Relaxed point defects in Ba2TeSe (R-3m)

Each is one defect in a periodic cell, named by the atoms that it adds and removes. Nearby atoms may have rearranged, and its site needn't be the most stable one. Unless it was free, the lattice is the bulk crystal's, which may come from another functional.

One Se vacancy (Ba24Se11Te12, charge +2), relaxed in r2SCAN+rVV10:
47
Lattice="9.6196 0 0 4.8098 8.3308 0 0 0 23.6448" pbc="T T T"
Te 2.406 4.162 -0.001
Te 7.216 4.162 -0.001
Te 4.811 8.327 -0.001
Te 9.621 8.327 -0.001
Ba 2.387 1.374 2.05
Ba 7.222 1.375 2.049
Ba 4.806 5.56 2.049
Ba 9.616 5.548 2.069
Se 4.808 2.773 3.922
Se 9.619 2.781 3.973
Se 7.216 6.938 3.97
Se 12.031 6.943 3.964
Ba 4.806 0.033 5.7
Ba 2.438 4.138 5.701
Ba 7.164 4.134 5.701
Ba 4.809 8.328 5.754
Te 9.608 5.541 7.775
Te 2.387 1.374 7.942
Te 7.246 1.365 7.957
Te 4.808 5.597 7.964
Ba 9.615 2.909 9.845
Ba 11.866 6.848 9.827
Ba 7.339 6.862 9.842
Ba 4.806 2.772 9.95
Se 2.406 4.162 11.821
Se 7.217 4.162 11.821
Se 9.621 8.329 11.821
Ba 9.624 5.554 13.692
Ba 2.562 1.477 13.815
Ba 7.092 1.463 13.8
Ba 4.814 5.417 13.795
Te 9.622 2.731 15.68
Te 7.183 6.96 15.684
Te 12.045 6.951 15.701
Te 4.82 2.784 15.863
Ba 7.265 4.193 17.94
Ba 11.993 4.188 17.942
Ba 4.812 8.329 17.888
Ba 9.625 8.292 17.941
Se 2.4 1.382 19.678
Se 7.214 1.389 19.672
Se 4.812 5.545 19.671
Se 9.622 5.553 19.72
Ba 4.814 2.777 21.574
Ba 9.625 2.765 21.594
Ba 7.208 6.951 21.594
Ba 12.044 6.952 21.593

One Se vacancy (Ba24Se11Te12, charge +1, atomic moments summing to 0.2 μB), loosely relaxed in r2SCAN+rVV10:
47
Lattice="9.6196 0 0 4.8098 8.3308 0 0 0 23.6448" pbc="T T T"
Te 2.406 4.161 -0.001
Te 7.216 4.161 -0.001
Te 4.811 8.327 -0.001
Te 9.621 8.327 -0.001
Ba 2.394 1.377 2.068
Ba 7.218 1.377 2.067
Ba 9.617 5.548 2.075
Ba 4.806 5.555 2.067
Se 4.809 2.773 3.933
Se 9.618 2.779 3.953
Se 7.217 6.936 3.953
Se 12.024 6.938 3.951
Ba 2.418 4.149 5.75
Ba 7.191 4.148 5.747
Ba 4.805 0.012 5.751
Ba 4.808 8.328 5.766
Te 2.39 1.377 7.901
Te 7.228 1.375 7.906
Te 9.611 5.544 7.871
Te 4.808 5.57 7.908
Ba 9.608 2.813 9.927
Ba 7.249 6.904 9.921
Ba 11.957 6.898 9.9
Ba 4.801 2.767 9.954
Se 2.405 4.163 11.821
Se 7.215 4.163 11.821
Se 9.62 8.329 11.821
Ba 2.473 1.429 13.742
Ba 7.181 1.422 13.721
Ba 4.821 5.512 13.716
Ba 9.629 5.56 13.688
Te 9.622 2.757 15.733
Te 12.041 6.949 15.741
Te 7.201 6.951 15.736
Te 4.82 2.781 15.771
Ba 7.239 4.178 17.895
Ba 12.013 4.176 17.892
Ba 4.812 8.33 17.876
Ba 9.625 8.314 17.891
Se 2.407 1.387 19.691
Se 7.214 1.389 19.69
Se 4.812 5.547 19.689
Se 9.622 5.552 19.709
Ba 4.814 2.776 21.567
Ba 9.625 2.769 21.575
Ba 7.213 6.948 21.575
Ba 12.036 6.947 21.575

One Te vacancy (Ba24Se12Te11, charge +2), relaxed in r2SCAN+rVV10:
47
Lattice="9.6196 0 0 4.8098 8.3308 0 0 0 23.6448" pbc="T T T"
Ba 9.621 5.555 2.103
Ba 7.119 1.444 2.214
Ba 2.526 1.459 2.225
Ba 4.817 5.445 2.208
Se 9.62 2.731 3.845
Se 7.179 6.964 3.846
Se 12.053 6.952 3.863
Se 4.821 2.784 3.976
Ba 0.007 0.004 5.835
Ba 7.259 4.194 5.882
Ba 12.01 4.188 5.884
Ba 9.631 8.312 5.883
Te 2.4 1.383 7.866
Te 7.216 1.394 7.861
Te 4.815 5.548 7.862
Te 9.626 5.558 7.897
Ba 4.81 2.775 9.987
Ba 9.621 2.77 9.998
Ba 7.21 6.945 9.999
Ba 12.037 6.949 9.998
Se 0.002 0 11.818
Se 4.811 0 11.818
Se 2.407 4.164 11.818
Se 7.216 4.164 11.818
Ba 2.396 1.381 13.639
Ba 7.225 1.383 13.638
Ba 4.813 5.561 13.638
Ba 9.623 5.555 13.648
Te 4.81 2.774 15.736
Te 9.621 2.783 15.773
Te 7.22 6.937 15.772
Te 12.034 6.943 15.768
Ba 4.805 0.019 17.75
Ba 2.426 4.141 17.751
Ba 7.176 4.138 17.751
Ba 4.807 8.323 17.798
Se 9.615 5.544 19.659
Se 2.387 1.372 19.767
Se 7.255 1.367 19.783
Se 4.813 5.602 19.792
Ba 9.625 2.881 21.425
Ba 7.317 6.882 21.424
Ba 11.908 6.873 21.411
Ba 4.814 2.778 21.532
Te 4.81 0.002 23.641
Te 2.41 4.167 23.642
Te 7.223 4.158 23.64

One Te vacancy (Ba24Se12Te11, charge +1, atomic moments summing to 0.2 μB), relaxed in r2SCAN+rVV10:
47
Lattice="9.6196 0 0 4.8098 8.3308 0 0 0 23.6448" pbc="T T T"
Ba 2.437 1.407 2.13
Ba 7.211 1.402 2.112
Ba 4.82 5.547 2.106
Ba 9.628 5.558 2.096
Se 4.815 2.779 3.881
Se 9.623 2.756 3.894
Se 7.2 6.952 3.897
Se 12.046 6.952 3.904
Ba 0.009 0.005 5.818
Ba 7.235 4.178 5.826
Ba 12.029 4.178 5.824
Ba 9.632 8.329 5.823
Te 2.414 1.391 7.871
Te 7.216 1.394 7.871
Te 4.817 5.548 7.87
Te 9.625 5.554 7.879
Ba 4.812 2.776 9.976
Ba 9.623 2.772 9.978
Ba 7.214 6.944 9.978
Ba 12.032 6.945 9.978
Se 0.003 -0.001 11.817
Se 4.812 -0.001 11.817
Se 2.407 4.165 11.817
Se 7.217 4.165 11.817
Ba 2.403 1.386 13.657
Ba 7.22 1.385 13.657
Ba 4.812 5.556 13.657
Ba 9.622 5.554 13.659
Te 4.812 2.774 15.757
Te 9.619 2.78 15.765
Te 7.218 6.938 15.765
Te 12.024 6.938 15.765
Ba 4.803 0 17.811
Ba 2.407 4.151 17.809
Ba 7.201 4.152 17.808
Ba 4.806 8.325 17.818
Se 2.39 1.377 19.73
Se 7.235 1.378 19.737
Se 4.813 5.574 19.74
Se 9.62 5.55 19.752
Ba 4.808 2.771 21.539
Ba 9.616 2.782 21.529
Ba 7.225 6.927 21.523
Ba 11.997 6.922 21.503
Te 4.814 -0.001 23.641
Te 2.409 4.165 23.641
Te 7.219 4.164 23.641

One Ba vacancy (Ba23Se12Te12, charge -2), relaxed in r2SCAN+rVV10:
47
Lattice="9.6196 0 0 4.8098 8.3308 0 0 0 23.6448" pbc="T T T"
Ba 9.619 5.56 2.052
Ba 2.358 1.369 2.221
Ba 7.271 1.364 2.233
Ba 4.81 5.628 2.235
Se 9.615 2.907 3.846
Se 7.32 6.883 3.845
Se 11.908 6.88 3.846
Se 4.805 2.781 3.937
Ba 7.227 4.179 5.793
Ba 12.009 4.179 5.792
Ba 9.618 8.324 5.791
Te 2.418 1.403 7.904
Te 7.197 1.404 7.899
Te 4.808 5.541 7.898
Te 9.616 5.563 7.907
Ba 9.606 2.727 9.861
Ba 4.798 2.773 9.904
Ba 7.161 6.96 9.865
Ba 12.047 6.959 9.875
Se 9.62 0.005 11.858
Se 7.233 4.182 11.873
Se 12.009 4.183 11.872
Se 9.622 8.317 11.873
Ba 2.404 1.392 13.631
Ba 7.209 1.393 13.631
Ba 4.807 5.551 13.63
Ba 9.616 5.555 13.636
Te 4.809 2.782 15.77
Te 9.62 2.777 15.771
Te 7.21 6.949 15.77
Te 12.028 6.948 15.771
Ba 9.617 0.001 17.848
Ba 7.215 4.168 17.853
Ba 12.019 4.168 17.854
Ba 9.616 8.329 17.853
Se 2.39 1.383 19.676
Se 7.224 1.383 19.675
Se 4.807 5.569 19.676
Se 9.617 5.556 19.696
Ba 4.814 2.786 21.561
Ba 9.625 2.789 21.611
Ba 7.221 6.949 21.61
Ba 12.03 6.952 21.604
Te 9.614 0.002 23.637
Te 4.807 0.057 23.604
Te 2.451 4.142 23.606
Te 7.166 4.14 23.605

One Ba vacancy (Ba23Se12Te12, charge -1, atomic moments summing to 0.6 μB), relaxed in r2SCAN+rVV10:
47
Lattice="9.6196 0 0 4.8098 8.3308 0 0 0 23.6448" pbc="T T T"
Ba 9.613 5.557 2.018
Ba 2.358 1.371 2.184
Ba 7.273 1.372 2.189
Ba 4.817 5.624 2.192
Se 11.919 6.887 3.82
Se 4.806 2.781 3.946
Se 9.616 2.907 3.866
Se 7.319 6.884 3.863
Ba 7.231 4.185 5.734
Ba 11.994 4.223 5.705
Ba 9.646 8.283 5.701
Te 2.45 1.42 7.853
Te 7.167 1.392 7.9
Te 4.785 5.502 7.912
Te 9.608 5.557 7.902
Ba 9.599 2.766 9.926
Ba 7.182 6.934 9.92
Ba 12.029 6.942 9.921
Ba 4.829 2.792 10.035
Se 9.621 0.008 11.83
Se 12.006 4.17 11.849
Se 9.612 8.315 11.848
Se 7.232 4.179 11.859
Ba 2.398 1.388 13.676
Ba 7.215 1.385 13.675
Ba 4.804 5.563 13.675
Ba 9.621 5.56 13.683
Te 4.808 2.781 15.761
Te 9.615 2.779 15.766
Te 7.209 6.945 15.766
Te 12.023 6.946 15.767
Ba 4.806 0.004 17.872
Ba 9.617 0.003 17.866
Ba 7.212 4.168 17.873
Ba 12.022 4.166 17.872
Se 2.388 1.383 19.676
Se 7.224 1.382 19.677
Se 4.805 5.572 19.675
Se 9.618 5.558 19.693
Ba 4.813 2.787 21.552
Ba 9.623 2.791 21.601
Ba 7.221 6.948 21.599
Ba 12.031 6.952 21.598
Te 9.62 0.005 23.637
Te 4.806 0.058 23.61
Te 2.448 4.142 23.612
Te 7.165 4.142 23.605

One interstitial Te atom (Ba24Se12Te13, charge -2), loosely relaxed in r2SCAN+rVV10:
49
Lattice="9.6196 0 0 4.8098 8.3308 0 0 0 23.6448" pbc="T T T"
Te 7.204 4.157 0.219
Te 12.027 4.18 0.161
Te 9.636 8.326 0.163
Te 14.414 8.33 0.161
Ba 2.395 1.381 2.138
Ba 9.613 5.545 2.145
Ba 4.794 5.551 2.15
Ba 7.206 1.376 2.153
Se 4.815 2.781 4.02
Se 9.616 2.78 4.025
Se 7.215 6.94 4.021
Se 12.021 6.941 4.014
Ba 4.817 0.002 5.79
Ba 2.409 4.172 5.788
Ba 7.214 4.168 5.824
Ba 14.419 8.325 5.792
Te 2.402 1.386 7.798
Te 7.213 1.356 7.87
Te 4.779 5.569 7.867
Te 9.654 5.573 7.863
Ba 4.777 2.765 9.9
Ba 9.645 2.775 9.889
Ba 7.221 6.959 9.883
Ba 12.03 6.945 10.056
Se 7.206 4.154 11.576
Se 4.73 0.037 11.687
Se 0.098 0.052 11.686
Se 2.398 4.088 11.692
Ba 7.251 1.436 13.505
Ba 4.891 5.561 13.523
Ba 2.427 1.409 13.631
Ba 9.538 5.525 13.55
Te 12.013 6.926 15.009
Te 4.924 2.824 15.629
Te 9.559 2.792 15.668
Te 7.203 6.911 15.686
Ba 2.452 3.872 17.741
Ba 4.628 0.158 17.784
Ba 0.157 0.109 17.859
Ba 7.235 4.19 17.972
Te 11.979 6.867 18.353
Se 2.415 1.391 19.889
Se 7.232 1.664 19.949
Se 5.07 5.425 19.977
Se 9.355 5.417 20.024
Ba 12.02 6.934 21.579
Ba 4.823 2.782 21.668
Ba 9.599 2.784 21.699
Ba 7.204 6.927 21.714

Se in place of one Ba atom (Ba23Se13Te12, charge +2), relaxed in r2SCAN+rVV10:
48
Lattice="9.6196 0 0 4.8098 8.3308 0 0 0 23.6448" pbc="T T T"
Te 4.827 0.004 0.042
Te 2.431 4.163 0.046
Te 14.416 8.316 0.008
Ba 9.502 5.471 1.892
Ba 7.239 1.422 2.048
Ba 4.865 5.543 2.05
Ba 2.365 1.35 2.09
Se 9.605 2.847 3.88
Se 7.288 6.879 3.878
Se 4.819 2.777 4
Se 12.458 7.186 4.388
Ba 7.294 4.203 5.619
Ba 11.93 4.025 5.73
Ba 9.459 8.311 5.735
Se 13.969 8.064 6.061
Te 7.514 1.152 7.56
Te 4.771 5.936 7.568
Te 2.393 1.378 7.863
Te 9.614 5.547 7.874
Ba 9.649 2.778 9.994
Ba 7.232 6.978 9.997
Ba 4.694 2.737 10.087
Ba 11.966 6.922 10.066
Se 7.146 4.131 11.66
Se 4.79 0.035 11.772
Se 2.404 4.15 11.776
Se 14.396 8.314 11.752
Ba 7.219 1.401 13.719
Ba 9.589 5.549 13.724
Ba 4.814 5.566 13.723
Ba 2.369 1.38 13.755
Te 4.793 2.771 15.738
Te 11.994 6.93 15.714
Te 9.59 2.78 15.755
Te 7.196 6.926 15.758
Ba 7.194 4.155 17.881
Ba 12.011 4.168 17.856
Ba 9.615 8.321 17.858
Ba 14.393 8.314 17.86
Se 2.381 1.372 19.674
Se 7.202 1.376 19.705
Se 4.793 5.545 19.703
Se 9.609 5.546 19.702
Ba 4.766 2.744 21.507
Ba 9.626 2.756 21.52
Ba 7.203 6.949 21.519
Ba 12.015 6.93 21.546
Te 7.166 4.131 23.589

Se in place of one Ba atom (Ba23Se13Te12, charge -2), relaxed in r2SCAN+rVV10:
48
Lattice="9.6196 0 0 4.8098 8.3308 0 0 0 23.6448" pbc="T T T"
Te 4.825 0.086 0.009
Ba 4.82 5.401 2.005
Ba 9.556 5.537 1.961
Ba 2.268 1.34 2.285
Ba 7.43 1.291 2.35
Se 4.82 2.74 3.931
Se 9.661 3.062 3.912
Se 7.399 6.939 3.921
Se 11.652 6.921 3.947
Se 4.529 7.349 4.309
Ba 2.473 4.278 5.826
Ba 7.176 4.25 5.825
Ba 4.721 0.11 5.939
Te 7.185 1.446 7.939
Te 9.611 5.6 7.944
Te 2.37 1.489 7.977
Te 4.826 5.562 8.037
Ba 9.57 2.785 9.912
Ba 7.171 7.012 9.923
Ba 12.032 6.99 9.918
Ba 4.788 2.795 9.98
Se 4.814 0.009 11.926
Se 9.611 0.039 11.896
Se 7.227 4.213 11.924
Se 11.993 4.207 11.917
Ba 4.798 5.573 13.647
Ba 2.394 1.413 13.661
Ba 7.211 1.415 13.664
Ba 9.612 5.574 13.673
Te 4.81 2.794 15.786
Te 9.621 2.787 15.807
Te 7.2 6.959 15.79
Te 12.038 6.957 15.792
Ba 9.621 8.322 17.842
Ba 2.413 4.172 17.864
Ba 7.207 4.173 17.865
Ba 4.808 8.327 17.865
Se 2.42 1.363 19.67
Se 7.203 1.375 19.674
Se 9.627 5.542 19.684
Se 4.812 5.566 19.702
Ba 9.637 2.724 21.538
Ba 4.806 2.765 21.556
Ba 7.267 6.934 21.608
Ba 12.008 6.95 21.605
Te 7.235 4.049 23.567
Te 2.378 4.099 23.579
Te 4.823 8.283 23.578

Se in place of one Ba atom (Ba23Se13Te12, charge +1, atomic moments summing to 0.6 μB), relaxed in r2SCAN+rVV10:
48
Lattice="9.6196 0 0 4.8098 8.3308 0 0 0 23.6448" pbc="T T T"
Te 0.005 0.003 -0.001
Ba 9.621 5.554 1.936
Ba 2.384 1.375 2.091
Ba 7.267 1.448 2.075
Ba 4.884 5.568 2.076
Se 9.615 2.917 3.805
Se 7.33 6.866 3.804
Se 4.816 2.782 3.982
Se 12.122 7.004 4.15
Ba 7.297 4.209 5.6
Ba 11.899 3.983 5.759
Ba 9.394 8.311 5.76
Se 13.361 7.703 6.22
Te 7.31 1.258 7.722
Te 4.762 5.686 7.737
Te 2.4 1.387 7.939
Te 9.587 5.535 7.886
Ba 4.753 2.743 10.007
Ba 9.662 2.766 9.986
Ba 11.971 6.909 10.041
Ba 7.232 6.987 9.991
Se 7.194 4.153 11.72
Se 4.806 0.026 11.799
Se 2.426 4.143 11.797
Se 14.403 8.315 11.778
Ba 2.402 1.388 13.723
Ba 7.233 1.408 13.696
Ba 4.835 5.563 13.697
Ba 9.619 5.555 13.695
Te 4.821 2.783 15.744
Te 9.626 2.792 15.749
Te 7.231 6.938 15.749
Te 12.028 6.944 15.716
Ba 0.007 0.004 17.842
Ba 4.836 0.006 17.848
Ba 2.423 4.185 17.848
Ba 7.229 4.174 17.861
Se 2.42 1.398 19.667
Se 7.247 1.398 19.678
Se 4.835 5.577 19.678
Se 9.638 5.565 19.69
Ba 4.833 2.791 21.507
Ba 9.661 2.784 21.536
Ba 7.242 6.978 21.536
Ba 12.053 6.959 21.536
Te 4.86 0.061 23.635
Te 2.48 4.177 23.632
Te 7.228 4.177 23.604

Se in place of one Ba atom (Ba23Se13Te12, charge -1, atomic moments summing to 0.6 μB), relaxed in r2SCAN+rVV10:
48
Lattice="9.6196 0 0 4.8098 8.3308 0 0 0 23.6448" pbc="T T T"
Te 4.804 0.05 0.016
Te 4.804 8.283 0.015
Ba 9.6 5.523 1.996
Ba 4.81 5.428 2.059
Ba 2.316 1.349 2.225
Ba 7.3 1.345 2.246
Se 9.615 2.952 3.845
Se 4.8 2.707 3.928
Se 7.391 6.92 3.992
Se 11.828 6.903 4.011
Se 4.716 7.049 4.725
Ba 2.389 4.134 5.799
Ba 7.213 4.166 5.788
Ba 4.786 0.084 5.957
Te 4.789 5.698 7.808
Te 7.191 1.476 7.947
Te 9.61 5.571 7.913
Te 2.398 1.46 7.967
Ba 9.598 2.789 9.926
Ba 4.789 2.853 9.944
Ba 7.191 7.017 9.925
Ba 11.999 7.032 9.923
Se 9.608 0.032 11.855
Se 4.795 0.06 11.855
Se 7.21 4.24 11.869
Se 12.011 4.251 11.863
Ba 2.388 1.439 13.651
Ba 7.202 1.435 13.654
Ba 4.798 5.595 13.666
Ba 9.607 5.606 13.656
Te 4.799 2.802 15.776
Te 9.609 2.809 15.774
Te 7.203 6.979 15.777
Te 12.017 6.976 15.779
Ba 9.608 0.014 17.849
Ba 4.799 0.005 17.85
Ba 7.202 4.186 17.855
Ba 12.014 4.182 17.857
Se 2.399 1.381 19.696
Se 7.205 1.388 19.694
Se 9.613 5.548 19.714
Se 4.801 5.574 19.709
Ba 9.619 2.737 21.561
Ba 4.804 2.768 21.552
Ba 7.228 6.942 21.597
Ba 12.008 6.95 21.591
Te 2.396 4.115 23.614
Te 7.215 4.097 23.613

Te in place of one Ba atom (Ba23Se12Te13, charge +2), relaxed in r2SCAN+rVV10:
48
Lattice="9.6196 0 0 4.8098 8.3308 0 0 0 23.6448" pbc="T T T"
Te 9.621 0.005 0.025
Te 7.237 4.182 0.094
Te 11.99 4.194 0.1
Te 9.622 8.294 0.094
Ba 2.382 1.375 2.098
Ba 7.222 1.374 2.091
Ba 9.589 5.542 2.073
Ba 4.802 5.57 2.092
Se 4.817 2.786 3.994
Se 7.015 7.074 4.139
Se 9.627 2.516 4.15
Se 12.277 7.094 4.187
Ba 7.226 4.178 5.743
Ba 12.013 4.169 5.752
Ba 9.616 8.322 5.753
Te 9.601 0 5.872
Te 2.151 1.237 7.611
Te 7.475 1.207 7.622
Te 4.785 5.865 7.632
Te 9.61 5.547 7.864
Ba 4.809 2.789 9.917
Ba 9.624 2.781 9.985
Ba 7.219 6.946 9.986
Ba 12.015 6.94 9.997
Se 4.801 0.084 11.681
Se 2.468 4.119 11.682
Se 7.144 4.123 11.673
Se 14.424 8.328 11.766
Ba 2.408 1.395 13.7
Ba 7.226 1.397 13.703
Ba 4.819 5.567 13.705
Ba 9.627 5.564 13.68
Te 4.808 2.778 15.747
Te 9.617 2.794 15.734
Te 7.226 6.934 15.734
Te 12.011 6.936 15.73
Ba 4.809 0.003 17.866
Ba 9.617 0.002 17.86
Ba 2.405 4.166 17.865
Ba 7.211 4.164 17.867
Se 2.41 1.394 19.733
Se 7.207 1.395 19.734
Se 4.809 5.549 19.733
Se 9.619 5.556 19.724
Ba 4.801 2.776 21.577
Ba 9.618 2.775 21.552
Ba 7.209 6.945 21.551
Ba 12.024 6.944 21.556

Te in place of one Ba atom (Ba23Se12Te13, charge -2), loosely relaxed in r2SCAN+rVV10:
48
Lattice="9.6196 0 0 4.8098 8.3308 0 0 0 23.6448" pbc="T T T"
Te 2.486 4.123 0
Ba 9.586 5.521 1.949
Ba 7.055 1.471 1.963
Ba 2.296 1.288 2.283
Ba 4.834 5.748 2.329
Se 4.796 2.797 3.932
Se 9.788 3.028 3.95
Se 11.807 6.583 3.948
Se 7.496 6.828 3.9
Te 8.752 0.379 4.486
Ba 7.288 4.083 5.835
Ba 9.77 8.327 5.824
Ba 2.509 4.067 5.967
Te 2.49 1.316 7.983
Te 4.88 5.526 7.962
Te 9.676 5.529 7.959
Te 7.221 1.418 8.092
Ba 9.679 2.708 9.932
Ba 7.231 6.903 9.934
Ba 12.089 6.931 9.938
Ba 4.817 2.768 10
Se 2.427 4.181 11.945
Se 7.271 4.166 11.942
Se 4.859 8.318 11.912
Se 9.653 8.303 11.935
Ba 2.433 1.379 13.674
Ba 7.241 1.378 13.657
Ba 4.843 5.549 13.674
Ba 9.644 5.551 13.68
Te 4.833 2.779 15.796
Te 9.636 2.768 15.797
Te 7.232 6.95 15.818
Te 12.049 6.954 15.8
Ba 12.021 4.176 17.844
Ba 4.824 0.006 17.868
Ba 9.618 0.004 17.864
Ba 7.225 4.162 17.866
Se 2.389 1.416 19.67
Se 7.23 1.387 19.703
Se 4.792 5.552 19.67
Se 9.615 5.567 19.693
Ba 4.793 2.781 21.544
Ba 7.163 6.984 21.53
Ba 9.636 2.823 21.607
Ba 12.024 6.925 21.599
Te 4.724 0.003 23.559
Te 9.581 0.032 23.587
Te 7.124 4.237 23.557

Te in place of one Ba atom (Ba23Se12Te13, charge +1, atomic moments summing to 0.6 μB), relaxed in r2SCAN+rVV10:
48
Lattice="9.6196 0 0 4.8098 8.3308 0 0 0 23.6448" pbc="T T T"
Te 7.265 4.158 0.038
Te 4.833 8.325 0.019
Te 9.671 8.283 0.038
Te 2.487 4.118 0.062
Ba 9.694 5.486 2.038
Ba 2.438 1.294 2.131
Ba 7.239 1.374 2.097
Ba 4.891 5.58 2.137
Se 7.429 6.825 3.869
Se 4.822 2.782 3.975
Se 9.646 2.556 4.096
Se 12.255 7.073 4.149
Ba 7.246 4.167 5.744
Ba 12.011 4.166 5.738
Ba 9.626 8.311 5.759
Te 9.541 0.029 5.886
Te 2.088 1.228 7.589
Te 4.749 5.933 7.61
Te 7.069 1.461 7.909
Te 9.619 5.536 7.881
Ba 4.733 2.83 9.979
Ba 9.553 2.78 9.963
Ba 7.201 6.951 9.963
Ba 11.963 7.005 9.975
Se 4.742 0.084 11.748
Se 7.119 4.164 11.736
Se 11.991 4.184 11.748
Se 9.604 0 11.782
Ba 2.372 1.41 13.703
Ba 7.206 1.401 13.695
Ba 4.788 5.581 13.703
Ba 9.594 5.578 13.678
Te 9.599 2.797 15.746
Te 11.998 6.947 15.744
Te 4.798 2.782 15.75
Te 7.204 6.946 15.751
Ba 4.811 0 17.869
Ba 9.618 0 17.864
Ba 2.405 4.164 17.866
Ba 7.215 4.162 17.869
Se 2.42 1.383 19.712
Se 7.235 1.376 19.715
Se 4.826 5.54 19.711
Se 9.631 5.549 19.714
Ba 4.847 2.752 21.571
Ba 9.656 2.769 21.569
Ba 7.234 6.937 21.565
Ba 12.061 6.916 21.569

Te in place of one Ba atom (Ba23Se12Te13, charge -1, atomic moments summing to 0.5 μB), relaxed in r2SCAN+rVV10:
48
Lattice="9.6196 0 0 4.8098 8.3308 0 0 0 23.6448" pbc="T T T"
Te 9.581 0.025 0.023
Te 2.455 4.139 0.005
Ba 7.094 1.451 2.036
Ba 9.585 5.559 1.975
Ba 2.35 1.339 2.221
Ba 4.813 5.653 2.257
Se 7.383 6.859 3.847
Se 4.777 2.799 3.939
Se 9.77 3.016 3.99
Se 11.851 6.706 3.994
Te 8.643 0.538 4.825
Ba 7.231 4.179 5.801
Ba 9.592 8.328 5.806
Ba 2.505 4.115 5.982
Te 7.307 1.327 7.867
Te 9.65 5.539 7.932
Te 2.469 1.347 7.98
Te 4.9 5.514 7.964
Ba 9.679 2.722 9.941
Ba 12.101 6.889 9.94
Ba 4.869 2.735 9.965
Ba 7.238 6.922 9.951
Se 2.452 4.138 11.868
Se 7.281 4.139 11.885
Se 4.844 8.314 11.873
Se 9.69 8.292 11.878
Ba 2.448 1.362 13.663
Ba 7.251 1.37 13.672
Ba 4.85 5.531 13.665
Ba 9.663 5.531 13.666
Te 4.834 2.767 15.788
Te 9.65 2.76 15.783
Te 7.245 6.929 15.783
Te 12.055 6.932 15.786
Ba 2.408 4.163 17.854
Ba 7.233 4.155 17.86
Ba 4.821 8.324 17.851
Ba 9.634 8.323 17.863
Se 2.394 1.394 19.701
Se 7.236 1.38 19.71
Se 4.808 5.557 19.696
Se 9.617 5.561 19.722
Ba 4.802 2.783 21.542
Ba 9.625 2.799 21.599
Ba 12.03 6.937 21.588
Ba 7.18 6.967 21.562
Te 4.763 0.025 23.601
Te 7.148 4.201 23.609

Ba in place of one Se atom (Ba25Se11Te12, charge +2, atomic moments summing to 0.6 μB), loosely relaxed in r2SCAN+rVV10:
48
Lattice="9.6196 0 0 4.8098 8.3308 0 0 0 23.6448" pbc="T T T"
Te 7.228 4.168 0.008
Te 12.016 4.166 0.009
Te 4.812 8.327 0
Te 9.622 8.318 0.01
Ba 2.393 1.374 2.013
Ba 7.216 1.376 2.011
Ba 4.806 5.55 2.011
Ba 9.615 5.545 2.051
Se 4.817 2.775 3.906
Se 9.623 2.774 3.974
Se 7.215 6.943 3.973
Se 12.04 6.947 3.967
Ba 4.811 8.327 5.648
Ba 4.81 0.064 5.668
Ba 2.467 4.123 5.667
Ba 7.155 4.126 5.681
Te 9.648 5.565 7.521
Te 2.411 1.387 7.998
Te 7.223 1.363 7.997
Te 4.8 5.569 7.994
Ba 4.818 8.323 9.798
Ba 9.622 3.32 9.927
Ba 7.7 6.67 9.929
Ba 11.531 6.666 10.017
Ba 4.814 2.778 10.104
Se 4.776 0.02 11.919
Se 2.408 4.127 11.914
Se 7.188 4.147 11.906
Ba 7.2 1.421 13.816
Ba 4.828 5.529 13.811
Ba 9.614 5.55 13.831
Ba 2.452 1.422 13.863
Te 4.817 2.779 15.82
Te 9.613 2.756 15.804
Te 7.195 6.946 15.801
Te 12.038 6.947 15.785
Ba 12.019 4.175 17.941
Ba 4.808 8.327 17.934
Ba 9.626 8.317 17.94
Ba 7.229 4.174 17.952
Se 2.409 1.387 19.724
Se 7.21 1.388 19.728
Se 4.809 5.545 19.728
Se 9.623 5.552 19.733
Ba 4.812 2.774 21.577
Ba 9.624 2.771 21.571
Ba 7.216 6.944 21.572
Ba 12.03 6.942 21.575

Ba in place of one Se atom (Ba25Se11Te12, charge +4), loosely relaxed in r2SCAN+rVV10:
48
Lattice="9.6196 0 0 4.8098 8.3308 0 0 0 23.6448" pbc="T T T"
Te 0.022 0.006 0
Te 2.401 4.154 0.018
Te 9.609 8.324 0.017
Ba 2.368 1.36 2.008
Ba 7.224 1.36 1.981
Ba 9.592 5.53 2.022
Ba 4.801 5.562 1.983
Se 4.803 2.761 3.849
Se 12 6.92 3.946
Se 9.588 2.741 3.985
Se 7.169 6.93 3.988
Ba 4.765 0.055 5.541
Ba 2.442 4.077 5.539
Ba 7.116 4.102 5.561
Ba 14.352 8.284 5.681
Te 9.705 5.583 7.476
Te 7.104 1.268 7.934
Te 4.642 5.523 7.936
Te 2.204 1.265 8.135
Ba 9.311 3.127 9.506
Ba 7.373 6.479 9.476
Ba 11.738 6.781 9.827
Ba 4.775 2.759 9.919
Ba 1.523 0.843 11.427
Se 11.824 3.846 11.836
Se 7.111 4.116 11.797
Se 9.278 8.31 11.831
Ba 9.512 5.494 13.73
Ba 7.029 1.452 13.86
Ba 4.793 5.375 13.875
Ba 2.734 1.607 14.508
Te 11.979 6.908 15.62
Te 9.522 2.724 15.731
Te 7.136 6.908 15.728
Te 5.068 2.923 16.129
Ba 14.384 8.306 17.97
Ba 12.016 4.234 18.053
Ba 9.681 8.291 18.054
Ba 7.364 4.256 18.158
Se 2.396 1.377 19.627
Se 7.227 1.393 19.728
Se 4.815 5.557 19.724
Se 9.705 5.601 19.815
Ba 4.806 2.773 21.609
Ba 9.652 2.765 21.622
Ba 7.221 6.969 21.621
Ba 12.067 6.967 21.663
Te 7.218 4.157 23.626
